Relaxed structures from a DFT study of an N dangling bond (backed by three Ga) near the interface of Al2O3 on Al0.25Ga0.75N(0001)

They can include metastable forms and reference structures, such as a clean host or a free molecule. Learned potentials proposed many of the starting structures, and made any amorphous part.

A reaction's end (Al71Ga56H5N75O79, charge +1), relaxed in r2SCAN:
286
Lattice="11.4785 0 0 -0.4415 11.47 0 -0.3357 -0.4538 23.5157" pbc="T T T"
N 3.51 0.888 0.01
N 5.598 3.18 0.031
N 10.979 4.784 0.021
N 8.738 2.395 0.145
N 2.558 3.99 0.1
N 7.866 5.495 0.058
N 0.81 10.1 0.062
N 0.374 1.667 0.176
N 4.728 6.295 0.206
N 6.933 8.593 0.174
N 3.956 9.333 0.242
N 6.55 0.164 0.307
N 1.752 7.085 0.26
N 10.062 7.843 0.306
N 9.126 10.917 0.328
Al 5.196 1.457 0.73
Ga 2.204 2.17 0.728
Ga 10.484 3.012 0.727
Ga 7.373 3.723 0.694
Ga 4.348 4.472 0.777
Ga 1.232 5.256 0.773
Ga 9.604 5.993 0.781
Ga 6.56 6.765 0.782
Al 3.5 7.578 0.845
Ga 0.37 8.352 0.847
Ga 2.577 10.622 0.765
Ga 10.959 11.32 0.836
Al 8.295 0.715 0.882
Ga 8.68 9.082 0.896
Al 5.676 9.836 0.855
N 5.179 1.393 2.666
N 2.16 2.166 2.688
N 10.529 2.969 2.676
N 7.407 3.724 2.68
N 4.325 4.487 2.722
N 1.248 5.3 2.727
N 9.629 6.006 2.736
N 6.534 6.796 2.73
N 3.406 7.559 2.727
N 5.668 9.891 2.739
N 2.559 10.668 2.718
N 8.248 0.68 2.756
N 0.403 8.304 2.783
N 8.733 9.084 2.808
N 10.954 11.366 2.761
Al 6.509 0.181 3.34
Al 3.452 0.93 3.337
Ga 8.746 2.472 3.347
Ga 5.649 3.191 3.323
Ga 2.554 3.976 3.336
Ga 7.847 5.501 3.349
Ga 3.878 9.362 3.349
Ga 0.371 1.697 3.352
Ga 10.962 4.743 3.369
Ga 4.762 6.284 3.351
Al 1.69 7.041 3.366
Ga 10.079 7.8 3.375
Ga 6.959 8.578 3.404
Ga 0.818 10.109 3.401
Ga 9.165 10.884 3.397
N 6.524 0.175 5.237
N 3.41 0.894 5.249
N 0.317 1.72 5.305
N 8.791 2.474 5.303
N 5.65 3.211 5.275
N 2.548 3.974 5.285
N 10.934 4.701 5.326
N 7.819 5.542 5.301
N 4.8 6.312 5.304
N 1.67 7.03 5.263
N 10.04 7.833 5.324
N 3.844 9.384 5.296
N 0.832 10.122 5.341
N 9.175 10.834 5.344
N 6.993 8.559 5.352
Ga 8.288 0.678 5.923
Ga 5.181 1.426 5.902
Ga 2.103 2.189 5.941
Al 10.509 2.955 5.943
Ga 7.422 3.731 5.911
Ga 4.324 4.504 5.886
Ga 1.227 5.251 5.945
Ga 9.613 6.021 5.914
Al 6.536 6.802 5.904
Ga 3.433 7.577 5.913
Ga 0.352 8.321 5.933
Al 8.739 9.08 5.928
Ga 5.637 9.865 5.915
Al 2.557 10.629 5.925
Ga -0.085 -0.086 5.957
N 4.271 4.492 7.826
N 6.535 6.803 7.792
N 8.755 9.093 7.822
N 2.57 10.604 7.824
N -0.055 -0.054 7.914
N 8.287 0.703 7.881
N 5.163 1.442 7.852
N 2.061 2.224 7.918
N 10.5 2.902 7.853
N 7.441 3.696 7.864
N 1.254 5.222 7.92
N 9.621 6.008 7.856
N 3.435 7.62 7.866
N 0.35 8.313 7.882
N 5.586 9.872 7.863
Ga 5.63 3.234 8.436
Ga 4.76 6.295 8.411
Ga 6.965 8.613 8.436
Ga 6.504 0.189 8.502
Ga 3.398 0.918 8.508
Al 0.332 1.686 8.535
Al 8.749 2.446 8.458
Al 2.574 3.967 8.473
Ga 10.909 4.716 8.499
Ga 7.842 5.519 8.461
Ga 1.681 7.05 8.502
Ga 10.06 7.789 8.501
Al 3.857 9.375 8.473
Ga 0.811 10.093 8.534
Ga 9.196 10.88 8.494
N 8.772 2.465 10.343
N 4.764 6.275 10.333
N 5.599 3.269 10.376
N 2.649 3.977 10.385
N 7.81 5.532 10.41
N 10.06 7.757 10.45
N 6.937 8.69 10.372
N 3.851 9.412 10.375
N 9.212 10.88 10.441
N 6.458 0.201 10.468
N 3.367 0.887 10.48
N 0.3 1.68 10.486
N 10.874 4.694 10.474
N 1.689 7.027 10.479
N 0.85 10.046 10.505
Ga 7.401 3.712 10.913
Ga 1.232 5.198 10.882
Ga 5.121 1.513 11.029
Al 10.453 2.927 11.034
Al 4.376 4.559 10.985
Ga 6.501 6.858 10.951
Ga 3.49 7.592 10.972
Ga 8.745 9.104 10.993
Al 5.596 9.899 10.985
Ga 8.28 0.681 11.057
Ga 2.081 2.225 11.053
Ga 0.337 8.258 11.136
Al 2.551 10.602 11.119
Ga -0.065 -0.183 11.178
Ga 9.537 6.007 11.163
H 8.326 0.696 12.591
O 1.167 4.992 12.719
O 6.584 7.321 12.724
O 5.344 9.877 12.73
O 7.324 3.365 12.751
O 4.713 4.755 12.755
O 3.847 7.461 12.784
O 9.052 8.958 12.82
O 4.72 2.028 12.852
O 10.401 2.973 12.863
O 2.592 10.808 12.928
O 1.858 2.412 12.979
O 8.992 6.105 12.997
O 0.225 7.887 13.046
O -0.257 10.732 12.99
Al 8.142 7.64 13.548
Al 5.676 3.392 13.62
Al 0.515 3.551 13.641
Al 8.753 2.841 13.732
Al 5.308 8.256 13.692
Al 3.954 6.016 13.811
Al 0.827 6.381 13.768
Al 4.178 10.694 13.816
Al 10.556 9.194 13.934
Al 3.303 2.166 13.985
Al 1.12 11.175 14.19
O 8.645 1.274 14.615
O -0.38 5.382 14.59
O 2.374 6.172 14.68
O 5.483 0.397 14.815
Al 9.31 5.697 14.775
O 6.945 8.537 14.759
O 4.113 3.535 14.861
O 5.079 6.748 14.922
O 4.225 9.278 14.862
O 9.016 3.939 15.045
O 9.574 7.592 14.991
O 3.02 0.745 15.054
O 0.382 0.802 15.056
O 6.654 2.911 15.088
O 0.735 9.671 15.131
O 9.45 10.175 15.12
Al 10.11 0.428 15.249
Al 6.995 1.084 15.419
O 0.837 3.359 15.38
O 7.506 5.839 15.512
Al 7.978 9.522 15.846
Al 6.486 7.213 16.008
Al 7.48 4.136 16.167
Al -0.152 4.75 16.29
Al 4.451 0.766 16.359
Al 2.317 6.346 16.448
O 7.225 10.997 16.391
Al 0.476 1.937 16.503
Al 4.321 3.861 16.598
Al 4.005 9.018 16.552
O 10.247 1.254 16.781
O 9.725 5.666 16.802
O 2.475 8.101 16.761
Al 0.968 9.139 16.775
O 0.718 6.092 16.949
Al 9.626 7.449 16.907
O 6.103 1.337 17.03
O 7.971 8.155 16.998
O 3.772 2.281 17.208
O 5.909 4.43 17.226
O 5.288 7.938 17.22
O 3.246 5.116 17.323
O 10.791 8.758 17.31
O 3.923 10.657 17.286
O -0.308 3.41 17.477
O 8.445 3.697 17.674
Al 7.112 0.273 17.909
Al 9.528 2.357 17.942
O 1.304 1.486 18.123
O 1.544 9.868 18.355
Al 9.109 5.213 18.561
O 8.429 1.081 18.655
Al 3.418 2.293 18.943
O 9.745 6.997 18.861
Al 5.061 7.588 18.945
Al 5.927 4.567 19.038
Al 10.298 9.248 18.969
Al 1.502 -0.023 19.115
Al 0.369 3.143 19.108
O 5.878 10.686 19.076
Al 2.931 5.259 19.241
O 8.682 10.009 19.194
Al 4.061 10.57 19.192
O -0.642 10.947 19.198
O 2.144 3.6 19.323
O 4.662 5.918 19.318
O 3.727 8.736 19.252
O 3.368 0.541 19.429
O 1.714 6.588 19.367
O 10.483 2.067 19.481
Al 1.934 8.398 19.51
Al 9.804 0.376 19.551
O 4.88 3.198 19.569
O 10.778 4.728 19.587
O 7.552 5.122 19.585
Al -0.14 6.549 19.654
Al 7.102 9.6 19.709
O 6.496 8.006 19.802
O 0.113 8.424 19.919
O 1.564 -0.289 21.037
O 6.73 1.94 21.227
O 3.034 5.074 21.193
O 3.972 10.54 21.168
O 9.314 0.521 21.294
O 0.564 3.272 21.31
O 2.035 8.63 21.33
O 3.462 2.189 21.387
O 8.92 3.754 21.446
O 5.803 4.686 21.448
O 10.842 6.299 21.428
Al 5.296 2.853 21.471
Al 7.593 5.058 21.523
O 7.239 9.681 21.481
Al 3.192 0.366 21.571
Al 10.555 4.495 21.575
O 8.034 6.851 21.596
O 4.82 7.57 21.588
O 10.034 9.207 21.606
Al 0.468 9.542 21.636
Al 6.632 7.997 21.749
Al 8.341 2.022 21.771
H 0.27 2.485 21.797
Al 2.361 3.55 21.756
Al 4.483 5.829 21.861
Al 3.666 8.93 21.895
Al 9.648 7.465 21.996
Al 8.749 10.389 22.029
H 0.02 0.998 22.692
H 6.247 -0.301 22.797
H 1.383 6.665 22.755

A reaction's end (Al71Ga56H5N75O79, charge +1), relaxed in r2SCAN under constraints:
286
Lattice="11.4785 0 0 -0.4415 11.47 0 -0.3357 -0.4538 23.5157" pbc="T T T"
N 3.524 0.906 0.048
N 5.596 3.187 0.037
N 0.406 1.724 0.092
N 2.557 4.009 0.106
N 10.968 4.793 0.115
N 7.864 5.497 0.068
N 0.801 10.065 0.092
N 8.751 2.4 0.16
N 4.722 6.305 0.19
N 6.93 8.603 0.168
N 3.957 9.344 0.239
N 6.551 0.174 0.314
N 1.744 7.087 0.274
N 10.047 7.837 0.33
N 9.121 10.927 0.313
Ga 2.209 2.209 0.745
Ga 7.376 3.726 0.7
Al 5.205 1.47 0.755
Ga 10.489 3.018 0.773
Ga 4.34 4.485 0.768
Ga 1.238 5.258 0.807
Ga 9.586 5.997 0.821
Ga 6.553 6.772 0.774
Al 3.497 7.583 0.841
Ga 2.575 10.625 0.772
Ga 10.957 11.358 0.767
Al 8.297 0.724 0.884
Ga 0.352 8.337 0.882
Ga 8.676 9.093 0.897
Al 5.678 9.845 0.857
N 5.183 1.404 2.679
N 2.161 2.179 2.698
N 10.524 2.976 2.71
N 7.404 3.732 2.686
N 4.324 4.499 2.72
N 6.529 6.806 2.725
N 3.402 7.568 2.724
N 5.665 9.9 2.739
N 2.559 10.677 2.72
N 10.959 11.395 2.71
N 8.247 0.689 2.757
N 1.248 5.31 2.754
N 9.618 6.016 2.767
N 0.396 8.309 2.807
N 8.731 9.099 2.808
Al 6.511 0.188 3.344
Al 3.452 0.939 3.34
Ga 5.645 3.205 3.329
Ga 2.557 3.988 3.35
Ga 3.876 9.369 3.35
Ga 0.373 1.707 3.358
Ga 8.739 2.48 3.359
Ga 10.959 4.755 3.387
Ga 7.835 5.51 3.36
Ga 4.758 6.294 3.351
Al 1.69 7.051 3.381
Ga 10.068 7.811 3.389
Ga 6.956 8.587 3.403
Ga 0.809 10.128 3.386
Ga 9.174 10.901 3.383
N 6.522 0.183 5.238
N 3.407 0.903 5.249
N 0.315 1.728 5.308
N 8.784 2.483 5.31
N 5.645 3.222 5.279
N 2.546 3.983 5.295
N 10.929 4.711 5.34
N 7.81 5.551 5.309
N 4.795 6.321 5.305
N 1.668 7.04 5.273
N 10.033 7.843 5.332
N 6.989 8.567 5.35
N 3.84 9.392 5.295
N 0.825 10.135 5.329
N 9.177 10.845 5.332
Ga 8.287 0.685 5.92
Ga 5.178 1.436 5.901
Ga 2.1 2.197 5.944
Al 10.504 2.963 5.946
Ga 7.415 3.74 5.919
Ga 4.321 4.515 5.892
Ga 9.604 6.031 5.92
Al 6.529 6.812 5.909
Ga 3.43 7.586 5.918
Ga 0.347 8.333 5.931
Al 8.734 9.092 5.925
Ga 5.633 9.873 5.913
Al 2.551 10.637 5.918
Ga 11.391 -0.076 5.956
Ga 1.223 5.261 5.953
N 5.158 1.453 7.848
N 4.265 4.502 7.83
N 6.527 6.812 7.796
N 8.747 9.102 7.818
N 2.566 10.611 7.815
N -0.06 -0.046 7.91
N 8.281 0.71 7.874
N 2.055 2.233 7.92
N 10.492 2.908 7.854
N 7.433 3.706 7.869
N 1.246 5.231 7.924
N 9.611 6.018 7.858
N 3.429 7.627 7.869
N 0.344 8.32 7.877
N 5.58 9.879 7.858
Ga 5.622 3.243 8.439
Ga 4.753 6.303 8.419
Ga 6.957 8.623 8.437
Ga 6.498 0.196 8.494
Ga 3.395 0.924 8.5
Al 0.325 1.693 8.533
Al 8.741 2.452 8.457
Al 2.568 3.977 8.476
Ga 10.899 4.725 8.498
Ga 7.834 5.53 8.466
Ga 1.673 7.058 8.505
Ga 10.053 7.799 8.499
Al 3.852 9.383 8.469
Ga 0.807 10.099 8.524
Ga 9.19 10.888 8.486
N 8.757 2.468 10.342
N 4.754 6.281 10.341
N 5.59 3.279 10.377
N 2.64 3.987 10.387
N 7.8 5.543 10.415
N 10.053 7.765 10.446
N 6.926 8.7 10.372
N 3.846 9.418 10.367
N 9.205 10.885 10.426
N 6.45 0.207 10.453
N 3.366 0.892 10.47
N 0.292 1.687 10.483
N 10.858 4.701 10.467
N 1.68 7.031 10.482
N 0.848 10.05 10.485
Ga 7.392 3.722 10.913
Ga 1.215 5.202 10.882
Ga 5.12 1.517 11.021
Ga 2.081 2.227 11.034
Al 10.438 2.933 11.024
Al 4.366 4.565 10.992
Ga 6.491 6.87 10.954
Ga 3.481 7.603 10.97
Ga 8.736 9.112 10.983
Al 5.585 9.913 10.987
Ga 8.27 0.68 11.052
Ga 0.329 8.267 11.136
Al 2.544 10.606 11.104
Ga -0.072 -0.185 11.156
Ga 9.527 6.018 11.167
H 8.299 0.651 12.581
O 1.102 4.974 12.715
O 6.562 7.342 12.726
O 5.321 9.915 12.73
O 4.738 2.019 12.847
O 7.316 3.389 12.752
O 4.698 4.754 12.769
O 3.842 7.491 12.782
O 9.034 8.965 12.808
O 10.383 2.98 12.852
O -0.26 10.689 12.946
O 2.574 10.809 12.907
O 1.885 2.409 12.958
O 8.972 6.122 13.002
O 0.211 7.877 13.037
Al 8.121 7.66 13.545
Al 5.675 3.391 13.633
Al 0.522 3.496 13.598
Al 8.74 2.882 13.74
Al 5.295 8.299 13.693
Al 3.964 6.045 13.797
Al 0.81 6.37 13.767
Al 4.151 10.74 13.826
Al 10.542 9.196 13.914
Al 3.319 2.145 13.975
Al 1.1 11.168 14.154
O 8.619 1.29 14.562
O -0.405 5.475 14.647
O 2.38 6.141 14.646
O 5.492 0.417 14.833
Al 9.301 5.731 14.784
O 6.931 8.563 14.758
O 0.346 0.868 14.886
O 4.129 3.484 14.884
O 5.07 6.777 14.926
O 4.222 9.318 14.867
O 3.043 0.711 15.019
O 9.527 7.63 14.998
O 6.671 2.933 15.097
O 9.023 3.972 15.057
O 0.712 9.668 15.108
O 9.447 10.204 15.087
Al 10.099 0.461 15.162
O 0.808 3.411 15.335
Al 7.006 1.101 15.425
O 7.502 5.858 15.55
Al 7.984 9.55 15.828
Al 6.478 7.24 16.009
Al 7.494 4.144 16.193
Al -0.145 4.778 16.317
Al 4.46 0.772 16.372
Al 0.471 1.962 16.386
Al 2.35 6.315 16.413
O 7.247 11.022 16.393
Al 4.343 3.83 16.618
Al 4.009 9.031 16.551
O 10.24 1.321 16.671
O 2.513 8.068 16.697
Al 0.962 9.027 16.71
O 9.724 5.714 16.859
O 0.748 6.133 16.94
Al 9.594 7.49 16.913
O 6.131 1.348 17.043
O 7.95 8.206 17.009
O 5.286 7.951 17.228
O 3.823 2.259 17.264
O 5.922 4.415 17.253
O 3.258 5.093 17.317
O 10.784 8.773 17.303
O 3.916 10.668 17.318
O -0.212 3.418 17.52
O 1.427 1.21 17.633
O 8.485 3.697 17.681
Al 7.161 0.305 17.92
Al 9.613 2.371 17.917
O 1.55 9.738 18.294
O 8.51 1.084 18.647
Al 9.09 5.237 18.569
Al 1.515 -0.08 18.713
O 9.732 7.127 18.908
Al 5.066 7.58 18.947
Al 3.434 2.272 18.994
Al 10.302 9.18 18.998
Al 5.928 4.559 19.062
O 5.896 10.71 19.079
O 2.127 3.528 19.248
Al 2.92 5.217 19.233
O 8.731 10.034 19.222
Al 4.068 10.564 19.204
Al 0.285 3.341 19.302
O 4.655 5.909 19.32
O 3.735 8.734 19.269
O -0.534 10.907 19.284
O 10.606 2.018 19.421
O 1.697 6.556 19.388
O 3.2 0.476 19.466
O 10.672 4.819 19.518
Al 1.945 8.358 19.511
Al 9.882 0.373 19.558
O 4.895 3.175 19.598
O 7.551 5.128 19.593
Al -0.174 6.556 19.699
Al 7.129 9.604 19.686
O 6.505 8.013 19.79
O 0.137 8.413 19.982
O 3.042 5.023 21.163
O 3.968 10.571 21.168
O 9.337 0.525 21.288
O 6.74 1.956 21.255
O 0.523 3.388 21.26
O 2.058 8.678 21.319
O 1.475 -0.263 21.419
O 3.429 2.192 21.372
O 5.812 4.689 21.447
Al 5.295 2.866 21.497
O 8.947 3.752 21.47
Al 7.608 5.047 21.532
O 10.836 6.268 21.469
O 7.234 9.685 21.465
Al 3.225 0.399 21.628
O 8.018 6.842 21.603
O 4.817 7.571 21.575
O 10.017 9.17 21.63
Al 2.235 3.543 21.742
Al 10.608 4.434 21.713
Al 6.629 7.999 21.739
Al 0.434 9.407 21.686
Al 8.363 2.024 21.783
Al 4.468 5.817 21.838
Al 3.687 8.944 21.897
H 0.907 0.265 22.016
Al 9.626 7.427 22.023
Al 8.742 10.39 22.014
H 0.018 1.605 22.629
H 6.251 -0.281 22.804
H 1.355 6.641 22.77

A reaction's end (Al71Ga56H5N75O79, charge +1), relaxed in HSE06:
286
Lattice="11.4785 0 0 -0.4415 11.47 0 -0.3357 -0.4538 23.5157" pbc="T T T"
N 5.589 3.174 0.034
N 3.509 0.883 0.05
N 2.55 3.977 0.106
N 10.974 4.776 0.143
N 7.867 5.485 0.081
N 0.372 1.663 0.244
N 8.751 2.39 0.178
N 4.725 6.292 0.196
N 6.937 8.597 0.179
N 0.815 10.027 0.152
N 6.554 0.162 0.327
N 1.75 7.06 0.299
N 3.967 9.332 0.255
N 9.134 10.913 0.337
N 10.051 7.82 0.352
Ga 7.374 3.712 0.707
Al 5.196 1.452 0.753
Ga 2.19 2.174 0.759
Ga 10.497 2.991 0.792
Ga 4.332 4.468 0.77
Ga 1.246 5.234 0.826
Ga 9.587 5.981 0.84
Ga 6.556 6.764 0.78
Ga 2.582 10.605 0.8
Ga 10.971 11.316 0.847
Al 8.303 0.709 0.901
Al 3.501 7.569 0.855
Ga 0.36 8.302 0.917
Ga 8.68 9.084 0.913
Al 5.684 9.833 0.874
N 5.178 1.39 2.682
N 2.161 2.163 2.719
N 10.522 2.961 2.732
N 7.401 3.717 2.693
N 4.321 4.484 2.723
N 6.529 6.793 2.733
N 3.404 7.554 2.738
N 2.561 10.661 2.744
N 8.249 0.674 2.773
N 1.251 5.288 2.771
N 9.617 5.999 2.784
N 0.396 8.284 2.837
N 8.73 9.081 2.825
N 5.667 9.885 2.754
N 10.955 11.358 2.778
Ga 5.642 3.19 3.333
Al 6.509 0.176 3.35
Al 3.45 0.925 3.355
Ga 0.371 1.687 3.378
Ga 8.738 2.468 3.37
Ga 2.56 3.968 3.364
Ga 10.958 4.738 3.403
Ga 7.832 5.496 3.369
Ga 4.76 6.278 3.358
Al 1.694 7.029 3.399
Ga 10.066 7.793 3.408
Ga 6.957 8.57 3.415
Ga 3.878 9.355 3.364
Ga 0.815 10.101 3.42
Ga 9.166 10.878 3.412
N 6.52 0.173 5.245
N 3.406 0.891 5.264
N 0.314 1.716 5.327
N 8.78 2.472 5.322
N 5.643 3.211 5.284
N 2.546 3.97 5.309
N 7.807 5.538 5.318
N 4.795 6.308 5.312
N 1.67 7.024 5.29
N 10.032 7.83 5.349
N 3.841 9.377 5.307
N 10.928 4.701 5.355
N 6.987 8.554 5.361
N 0.827 10.118 5.357
N 9.171 10.831 5.357
Ga 8.283 0.675 5.93
Ga 5.177 1.425 5.907
Ga 7.412 3.73 5.927
Ga 4.321 4.503 5.902
Ga 9.6 6.019 5.931
Al 6.527 6.8 5.919
Ga 3.432 7.574 5.929
Ga 0.348 8.316 5.945
Al 8.731 9.078 5.941
Ga 5.632 9.862 5.92
Al 2.554 10.624 5.931
Ga 11.39 -0.089 5.969
Ga 2.098 2.186 5.956
Al 10.502 2.951 5.956
Ga 1.224 5.245 5.964
N 4.264 4.495 7.839
N 6.523 6.804 7.806
N 8.744 9.093 7.832
N 2.566 10.603 7.825
N -0.06 -0.055 7.92
N 8.277 0.703 7.882
N 5.157 1.446 7.853
N 2.055 2.225 7.93
N 10.489 2.901 7.864
N 7.428 3.701 7.877
N 1.243 5.222 7.935
N 9.607 6.01 7.868
N 3.428 7.617 7.879
N 0.343 8.309 7.89
N 5.58 9.873 7.863
Ga 5.618 3.235 8.446
Ga 4.751 6.294 8.428
Ga 6.951 8.616 8.443
Ga 6.495 0.189 8.499
Ga 3.396 0.916 8.504
Al 0.323 1.686 8.538
Al 8.736 2.446 8.46
Al 2.566 3.97 8.484
Ga 10.895 4.717 8.504
Ga 7.832 5.523 8.475
Ga 1.672 7.049 8.514
Ga 10.051 7.791 8.506
Al 3.853 9.375 8.472
Ga 0.808 10.09 8.528
Ga 9.188 10.883 8.489
N 8.751 2.468 10.342
N 5.586 3.274 10.383
N 2.636 3.984 10.396
N 7.793 5.543 10.423
N 4.752 6.275 10.352
N 6.921 8.7 10.377
N 3.844 9.413 10.368
N 9.204 10.883 10.427
N 6.449 0.204 10.454
N 3.367 0.888 10.47
N 0.291 1.684 10.49
N 10.85 4.701 10.47
N 1.679 7.024 10.489
N 10.049 7.763 10.451
N 0.847 10.043 10.485
Ga 7.387 3.721 10.916
Ga 1.208 5.196 10.886
Ga 8.27 0.679 11.048
Ga 5.121 1.511 11.021
Ga 2.083 2.22 11.029
Al 10.431 2.933 11.019
Al 4.364 4.559 11
Ga 6.486 6.873 10.964
Ga 3.478 7.6 10.97
Ga 8.733 9.112 10.982
Al 5.579 9.915 10.993
Ga 0.327 8.262 11.139
Al 2.543 10.602 11.102
Ga -0.072 -0.191 11.151
Ga 9.519 6.021 11.173
H 8.3 0.661 12.582
O 1.069 4.961 12.716
O 6.554 7.368 12.731
O 5.299 9.941 12.734
O 4.749 2.008 12.848
O 10.376 2.98 12.848
O 7.311 3.395 12.754
O 4.694 4.748 12.785
O 3.849 7.505 12.78
O 9.032 8.973 12.806
O -0.258 10.675 12.937
O 2.562 10.81 12.901
O 1.906 2.404 12.954
O 8.958 6.145 13.01
O 0.21 7.871 13.034
Al 8.111 7.682 13.547
Al 5.675 3.381 13.641
Al 0.527 3.462 13.572
Al 8.733 2.904 13.746
Al 5.287 8.33 13.694
Al 3.982 6.065 13.79
Al 0.808 6.364 13.764
Al 4.131 10.773 13.844
Al 10.54 9.198 13.909
Al 3.336 2.124 13.973
Al 1.092 11.153 14.144
O 8.621 1.308 14.553
O 2.392 6.127 14.622
O -0.423 5.536 14.666
O 5.509 0.43 14.849
O 0.341 0.891 14.835
Al 9.289 5.766 14.79
O 6.929 8.586 14.762
O 4.144 3.445 14.902
O 5.069 6.804 14.93
O 4.228 9.344 14.874
O 3.075 0.676 15
O 9.501 7.663 15.008
Al 10.102 0.479 15.139
O 6.687 2.946 15.101
O 9.019 4.006 15.054
O 0.699 9.655 15.103
O 9.452 10.226 15.071
O 0.783 3.443 15.306
Al 7.022 1.113 15.432
O 7.498 5.881 15.58
Al 7.998 9.567 15.817
Al 6.477 7.269 16.011
Al 7.499 4.16 16.198
Al 0.462 1.991 16.335
Al -0.146 4.819 16.309
Al 4.488 0.776 16.388
Al 2.379 6.308 16.389
O 7.277 11.043 16.395
O 10.246 1.356 16.64
Al 4.355 3.812 16.633
Al 4.02 9.039 16.553
O 2.544 8.058 16.658
Al 0.963 8.954 16.681
O 9.725 5.752 16.877
O 0.766 6.18 16.906
Al 9.58 7.524 16.927
O 7.946 8.247 17.02
O 6.157 1.354 17.052
O 5.293 7.965 17.24
O 3.849 2.248 17.301
O 5.93 4.402 17.269
O 3.271 5.091 17.308
O 10.779 8.804 17.303
O 3.935 10.671 17.336
O 1.445 1.168 17.486
O -0.188 3.443 17.503
O 8.503 3.71 17.676
Al 7.193 0.316 17.924
Al 9.644 2.395 17.906
O 1.551 9.685 18.255
Al 1.589 -0.105 18.547
O 8.55 1.096 18.643
Al 9.09 5.246 18.563
O 9.744 7.194 18.923
Al 3.462 2.278 19.039
Al 5.08 7.595 18.96
Al 10.34 9.177 19.014
Al 5.939 4.567 19.074
O 5.932 10.719 19.09
O 2.147 3.531 19.218
Al 2.931 5.222 19.229
Al 4.089 10.567 19.22
Al 0.295 3.407 19.291
O 4.667 5.919 19.316
O 3.741 8.741 19.287
O 8.799 10.072 19.258
O -0.44 10.977 19.327
O 3.176 0.464 19.422
O 10.645 2.051 19.41
O 1.695 6.555 19.387
O 10.661 4.867 19.466
Al 1.955 8.353 19.538
Al 9.916 0.409 19.568
O 4.921 3.177 19.628
O 7.563 5.136 19.598
Al -0.18 6.573 19.71
Al 7.179 9.619 19.694
O 6.519 8.042 19.799
O 0.162 8.429 20.009
H 0.831 -0.085 20.694
O 0.557 3.545 21.195
O 3.076 5.015 21.158
O 3.934 10.576 21.169
O 9.378 0.54 21.304
O 6.768 1.972 21.268
O 3.398 2.167 21.335
O 1.443 -0.342 21.421
O 2.073 8.608 21.364
Al 5.317 2.866 21.506
O 8.967 3.761 21.485
O 5.83 4.694 21.455
Al 7.621 5.048 21.545
O 10.824 6.272 21.475
O 7.279 9.688 21.473
Al 3.155 0.38 21.64
O 8.021 6.844 21.617
O 4.838 7.574 21.584
Al 2.245 3.552 21.741
Al 6.645 8.011 21.749
O 10.046 9.163 21.667
Al 8.384 2.031 21.807
Al 10.615 4.454 21.759
Al 4.486 5.819 21.846
Al 0.463 9.368 21.766
Al 3.695 8.938 21.911
Al 9.625 7.429 22.047
Al 8.781 10.398 22.036
H 0.019 1.186 22.743
H 6.26 -0.296 22.82
H 1.367 6.624 22.797
